Relaxed crystal structures

RbMgPO4·6H2O (Pmn21), relaxed in r2SCAN+rVV10:
{"group": "Pmn2_1", "cell": {"a": 6.735, "b": 6.106, "c": 11.234}, "sites": [["Rb", "2a", 0, 0.1616, 0], ["Mg", "2a", 0, 0.1063, 0.3475], ["H", "2a", 0, 0.6544, 0.3799], ["H", "2a", 0, 0.764, 0.5097], ["H", "4b", 0.1188, 0.4865, 0.2273], ["H", "4b", 0.2032, 0.2896, 0.5352], ["H", "4b", 0.1762, 0.6923, 0.9146], ["H", "4b", 0.1737, 0.9014, 0.7013], ["H", "4b", 0.2524, 0.8525, 0.2143], ["P", "2a", 0, 0.5194, 0.7115], ["O", "2a", 0, 0.421, 0.267], ["O", "2a", 0, 0.5452, 0.8473], ["O", "2a", 0, 0.7481, 0.6512], ["O", "2a", 0, 0.7939, 0.4221], ["O", "4b", 0.1882, 0.3963, 0.6702], ["O", "4b", 0.2145, 0.0063, 0.2305], ["O", "4b", 0.2258, 0.2152, 0.4579]]}

CaHPO4·2H2O (Cc), relaxed in r2SCAN+rVV10:
{"group": "Cc", "cell": {"a": 6.279, "b": 15.057, "c": 6.094, "beta": 124.4}, "sites": [["Ca", "4a", 0.5, 0.079, 0.25], ["P", "4a", 0.0034, 0.0729, 0.2357], ["O", "4a", 1.0077, 0.1183, 0.4776], ["O", "4a", 0.7368, 0.0322, 0.0599], ["O", "4a", 0.0637, 0.1441, 0.1017], ["O", "4a", 0.219, 0.0028, 0.356], ["O", "4a", 0.4754, 0.1982, 0.9877], ["O", "4a", 0.6214, 0.1768, 0.6188], ["H", "4a", 1.0977, 0.0796, 0.6396], ["H", "4a", 0.4999, 0.1841, 0.8472], ["H", "4a", 0.4868, 0.2627, 1.0031], ["H", "4a", 0.7905, 0.1633, 0.7841], ["H", "4a", 0.6093, 0.2421, 0.6088]]}

Li2HPO4·2H2O (P1), relaxed in r2SCAN+rVV10:
{"group": "P1", "cell": {"a": 5.194, "b": 5.192, "c": 4.877, "alpha": 94.71, "beta": 91.27, "gamma": 120.14}, "sites": [["Li", "1a", 0.361, 0.698, 0.122], ["Li", "1a", 0.7033, 0.3701, 0.1902], ["P", "1a", 0.0342, 0.0376, 0.1398], ["O", "1a", 0.3123, 0.0335, 0.0562], ["O", "1a", 0.0159, 0.3014, 0.0447], ["O", "1a", 0.7478, 0.7379, 0.0645], ["O", "1a", 0.0471, 0.0745, 0.4747], ["O", "1a", 0.4055, 0.7305, 0.5417], ["O", "1a", 0.7461, 0.4159, 0.5893], ["H", "1a", 1.2012, 0.2747, 0.5527], ["H", "1a", 0.321, 0.8438, 0.6291], ["H", "1a", 0.6201, 0.8596, 0.5779], ["H", "1a", 0.7309, 0.5531, 0.7287], ["H", "1a", 0.8511, 0.3411, 0.6944]]}

BeHPO4·2H2O (P1), relaxed in r2SCAN+rVV10:
{"group": "P1", "cell": {"a": 4.95, "b": 4.948, "c": 4.989, "alpha": 96.74, "beta": 86.89, "gamma": 119.9}, "sites": [["Be", "1a", 0.678, 0.348, 0.103], ["P", "1a", 0.0071, 0.0103, 0.1006], ["O", "1a", 0.3332, 0.0747, 0.0124], ["O", "1a", 0.9383, 0.2539, 0.013], ["O", "1a", 0.763, 0.6774, 0.0038], ["O", "1a", -0.0085, 0.0237, 0.4214], ["O", "1a", 0.6791, 0.3851, 0.4472], ["O", "1a", 0.3064, 0.6604, 0.5836], ["H", "1a", 0.097, 0.2355, 0.5142], ["H", "1a", 0.8928, 0.5014, 0.5197], ["H", "1a", 0.5803, 0.503, 0.5327], ["H", "1a", 0.3251, 0.7643, 0.7673], ["H", "1a", 0.4074, 0.8347, 0.4744]]}

BeHPO4·5H2O (P1), relaxed in r2SCAN+rVV10:
{"group": "P1", "cell": {"a": 5.023, "b": 5.008, "c": 7.801, "alpha": 94.58, "beta": 88.43, "gamma": 120.13}, "sites": [["Be", "1a", 0.684, 0.325, 0.063], ["P", "1a", 0.0156, 0.9954, 0.054], ["O", "1a", 0.3387, 0.0802, -0.0028], ["O", "1a", 0.9102, 0.206, -0.0109], ["O", "1a", 0.7898, 0.6583, -0.0041], ["O", "1a", 0.005, 1.0461, 0.2558], ["O", "1a", 0.6893, 0.3492, 0.2771], ["O", "1a", 0.4383, 0.6519, 0.4139], ["O", "1a", 0.1368, 0.9772, 0.5688], ["O", "1a", 0.7769, 0.3102, 0.6416], ["O", "1a", 0.4082, 0.6607, 0.7525], ["H", "1a", 0.1074, -0.0067, 0.3419], ["H", "1a", 0.8793, 0.3922, 0.3317], ["H", "1a", 0.6022, 0.4747, 0.3392], ["H", "1a", 0.4368, 0.6698, 0.5417], ["H", "1a", 0.5676, 0.8609, 0.3807], ["H", "1a", 0.3534, 0.1003, 0.6059], ["H", "1a", 0.0473, 0.1056, 0.6041], ["H", "1a", 0.8996, 0.5323, 0.629], ["H", "1a", 0.8351, 0.2885, 0.7556], ["H", "1a", 0.3589, 0.7956, 0.8264], ["H", "1a", 0.539, 0.6247, 0.8262]]}

BeHPO4·5H2O (P1), relaxed in r2SCAN:
{"group": "P1", "cell": {"a": 5.073, "b": 5.047, "c": 7.924, "alpha": 94.82, "beta": 88.19, "gamma": 120.16}, "sites": [["Be", "1a", 0.684, 0.325, 0.063], ["P", "1a", 0.0164, 0.9964, 0.0544], ["O", "1a", 0.3387, 0.0893, -0.002], ["O", "1a", 0.9025, 0.1975, -0.0088], ["O", "1a", 0.7991, 0.6595, -0.002], ["O", "1a", 0.0069, 0.048, 0.2539], ["O", "1a", 0.6892, 0.3456, 0.2739], ["O", "1a", 0.4572, 0.6487, 0.4239], ["O", "1a", 0.1478, 0.9768, 0.5634], ["O", "1a", 0.7868, 0.3086, 0.6394], ["O", "1a", 0.4118, 0.6603, 0.7588], ["H", "1a", 0.1139, -0.0023, 0.3353], ["H", "1a", 0.8713, 0.3718, 0.3264], ["H", "1a", 0.6095, 0.4708, 0.3413], ["H", "1a", 0.4519, 0.6667, 0.5493], ["H", "1a", 0.583, 0.8557, 0.3911], ["H", "1a", 0.3612, 0.0976, 0.6007], ["H", "1a", 0.0592, 0.1033, 0.6004], ["H", "1a", 0.9096, 0.5279, 0.6253], ["H", "1a", 0.8422, 0.2897, 0.7523], ["H", "1a", 0.3648, 0.7979, 0.8293], ["H", "1a", 0.5408, 0.6264, 0.8321]]}

BaAl3(HPO4)(PO4)(OH)6 (Cm), relaxed in r2SCAN+rVV10:
{"group": "Cm", "cell": {"a": 12.048, "b": 7.117, "c": 7.105, "beta": 125.78}, "sites": [["Ba", "2a", 0, 0, 0], ["Al", "2a", 0.0011, 0, 0.5027], ["Al", "4b", 0.7513, 0.248, 0.493], ["P", "2a", 0.306, 0, 0.8881], ["P", "2a", 0.6932, 0, 0.0841], ["O", "2a", 0.4167, 0, 0.167], ["O", "2a", 0.6051, 0, 0.8209], ["O", "2a", 0.1639, 0, 0.8324], ["O", "2a", 0.8471, 0, 0.1879], ["O", "4b", 0.8355, 0.3223, 0.8062], ["O", "4b", 0.1632, 0.3258, 0.1807], ["O", "2a", 0.2657, 0, 0.4109], ["O", "2a", 0.7301, 0, 0.5736], ["O", "4b", 0.0798, 0.1819, 0.4223], ["O", "4b", 0.9283, 0.1898, 0.5835], ["H", "2a", 0.3233, 0, 0.3578], ["H", "2a", 0.6896, 0, 0.6598], ["H", "4b", 0.015, 0.2841, 0.3595], ["H", "4b", 0.9921, 0.2943, 0.6703], ["H", "2a", 0.5072, 0, 0.1962]]}

BeHPO4·5H2O (P1), relaxed in r2SCAN+rVV10:
{"group": "P1", "cell": {"a": 5.106, "b": 5.007, "c": 7.806, "alpha": 96.39, "beta": 88.76, "gamma": 121.27}, "sites": [["Be", "1a", 0.0156, 0.9954, 0.058], ["P", "1a", 0.678, 0.3182, 0.0594], ["O", "1a", 0.3489, 0.0755, -0.0053], ["O", "1a", 0.8967, 0.2125, -0.0062], ["O", "1a", 0.7687, 0.6336, -0.0015], ["O", "1a", 0.0253, 0.0634, 0.2727], ["O", "1a", 0.7068, 0.3587, 0.2625], ["O", "1a", 0.4516, 0.6467, 0.4159], ["O", "1a", 0.1393, 0.9536, 0.5777], ["O", "1a", 0.7705, 0.2846, 0.6309], ["O", "1a", 0.4011, 0.6333, 0.7509], ["H", "1a", 0.0836, 0.9791, 0.3638], ["H", "1a", 0.1077, 0.2844, 0.3166], ["H", "1a", 0.6111, 0.4736, 0.3237], ["H", "1a", 0.4485, 0.6594, 0.5445], ["H", "1a", 0.5708, 0.8615, 0.3885], ["H", "1a", 0.361, 0.0763, 0.6075], ["H", "1a", 0.0635, 0.0836, 0.6309], ["H", "1a", 0.8926, 0.5019, 0.605], ["H", "1a", 0.8448, 0.2922, 0.746], ["H", "1a", 0.3498, 0.7712, 0.8219], ["H", "1a", 0.536, 0.6125, 0.8283]]}

BeHPO4·6H2O (P1), relaxed in r2SCAN+rVV10:
{"group": "P1", "cell": {"a": 5.105, "b": 5.067, "c": 8.963, "alpha": 81.99, "beta": 103.28, "gamma": 120.22}, "sites": [["Be", "1a", 0.031, 0.978, 0.05], ["P", "1a", 0.694, 0.3042, 0.0487], ["O", "1a", 0.3493, 0.0926, 0.9911], ["O", "1a", 0.887, 0.201, 0.9945], ["O", "1a", 0.78, 0.6343, 0.9981], ["O", "1a", 0.0961, 0.9923, 0.2418], ["O", "1a", 0.7658, 0.2869, 0.2305], ["O", "1a", 0.5402, 0.5553, 0.3479], ["O", "1a", 0.4067, 0.9691, 0.5142], ["O", "1a", 1.0378, 0.1716, 0.6163], ["O", "1a", 0.7042, 0.5669, 0.654], ["O", "1a", 0.3205, 0.696, 0.792], ["H", "1a", 0.2043, 0.9118, 0.3239], ["H", "1a", 0.1745, 0.1997, 0.2741], ["H", "1a", 0.69, 0.3974, 0.2787], ["H", "1a", 0.6007, 0.5554, 0.4613], ["H", "1a", 0.6392, 0.7674, 0.3135], ["H", "1a", 0.369, 0.8491, 0.6111], ["H", "1a", 0.6307, 1.0752, 0.5261], ["H", "1a", 0.2032, 0.1766, 0.5771], ["H", "1a", 1.1423, 0.3329, 0.691], ["H", "1a", 0.8287, 0.482, 0.7141], ["H", "1a", 0.8354, 0.7888, 0.6659], ["H", "1a", 0.295, 0.817, 0.8578], ["H", "1a", 0.4887, 0.6657, 0.8542]]}

H10BPO9 (P1), relaxed in r2SCAN+rVV10:
{"group": "P1", "cell": {"a": 4.814, "b": 4.79, "c": 8.087, "alpha": 97.49, "beta": 86.19, "gamma": 120.33}, "sites": [["B", "1a", 0.01, 0.003, 0.06], ["P", "1a", 0.6793, 0.3327, 0.056], ["O", "1a", 0.3385, 0.0913, -0.0145], ["O", "1a", 0.9076, 0.2089, -0.0109], ["O", "1a", 0.7887, 0.6612, -0.0095], ["O", "1a", 0.0078, 0.035, 0.2357], ["O", "1a", 0.6862, 0.3648, 0.2472], ["O", "1a", 0.4173, 0.6448, 0.4011], ["O", "1a", 0.0493, -0.0557, 0.5683], ["O", "1a", 0.7004, 0.2909, 0.6186], ["O", "1a", 0.3685, 0.6311, 0.7239], ["H", "1a", 0.0756, 0.2558, 0.2848], ["H", "1a", 0.5807, 0.49, 0.3163], ["H", "1a", 0.4062, 0.6492, 0.5259], ["H", "1a", 0.537, 0.8706, 0.3792], ["H", "1a", 0.2789, 0.0748, 0.5967], ["H", "1a", 0.0464, -0.0738, 0.4471], ["H", "1a", 0.8459, 0.5197, 0.602], ["H", "1a", 0.8392, 0.2025, 0.6336], ["H", "1a", 0.3492, 0.7943, 0.7998], ["H", "1a", 0.5188, 0.5918, 0.7759]]}

(H3O)BPO4(OH)·3H2O (P1), relaxed in r2SCAN+rVV10:
{"group": "P1", "cell": {"a": 4.824, "b": 4.779, "c": 7.948, "alpha": 93.54, "beta": 86, "gamma": 120.01}, "sites": [["B", "1a", 0.01, 0.003, 0.06], ["P", "1a", 0.6676, 0.3263, 0.0684], ["O", "1a", 0.3375, 0.1008, -0.0141], ["O", "1a", 0.8941, 0.205, -0.0111], ["O", "1a", 0.7934, 0.6636, -0.0094], ["O", "1a", -0.0041, 0.0279, 0.2379], ["O", "1a", 0.6409, 0.3262, 0.2561], ["O", "1a", 0.4919, 0.7004, 0.4135], ["O", "1a", 0.1493, -0.0011, 0.5667], ["O", "1a", 0.8042, 0.3427, 0.6229], ["O", "1a", 0.4329, 0.6851, 0.7368], ["H", "1a", 0.147, 0.9959, 0.2964], ["H", "1a", 0.5268, 0.5161, 0.36], ["H", "1a", 0.4911, 0.7112, 0.5418], ["H", "1a", 0.6857, 0.8925, 0.3602], ["H", "1a", 0.3748, 0.1342, 0.593], ["H", "1a", 0.0513, 0.1339, 0.5875], ["H", "1a", 0.93, 0.5678, 0.5872], ["H", "1a", 0.874, 0.3532, 0.7356], ["H", "1a", 0.3748, 0.8293, 0.8011], ["H", "1a", 0.574, 0.6609, 0.809]]}

BeHPO4·5H2O (P1), relaxed in r2SCAN+rVV10:
{"group": "P1", "cell": {"a": 4.662, "b": 4.728, "c": 11.314, "alpha": 84.3, "beta": 91.03, "gamma": 119.77}, "sites": [["Be", "1a", 0.667, 0.333, 0.0435], ["P", "1a", 0.0058, 0.0088, 0.9657], ["O", "1a", 0.3059, 0.0308, 0.028], ["O", "1a", 0.9482, 0.2858, -0.0115], ["O", "1a", 0.7025, 0.6739, -0.0104], ["O", "1a", 0.0866, 0.0671, 0.8232], ["O", "1a", 0.6998, 0.3297, 0.1914], ["O", "1a", 0.3409, 0.6146, 0.2264], ["O", "1a", 0.4629, 0.8536, 0.4427], ["O", "1a", 0.7846, 0.4937, 0.4986], ["O", "1a", 0.7763, 0.4633, 0.7417], ["H", "1a", 0.9833, 0.8527, 0.79], ["H", "1a", 0.9308, 0.4352, 0.2176], ["H", "1a", 0.5845, 0.4401, 0.2192], ["H", "1a", 0.4136, 0.7637, 0.289], ["H", "1a", 0.3767, 0.75, 0.1512], ["H", "1a", 0.566, 0.7203, 0.4666], ["H", "1a", 0.2274, 0.7197, 0.4664], ["H", "1a", 0.7744, 0.4673, 0.5858], ["H", "1a", 0.6715, 0.2688, 0.4756], ["H", "1a", 0.8835, 0.3455, 0.7777], ["H", "1a", 0.5515, 0.3444, 0.7764]]}
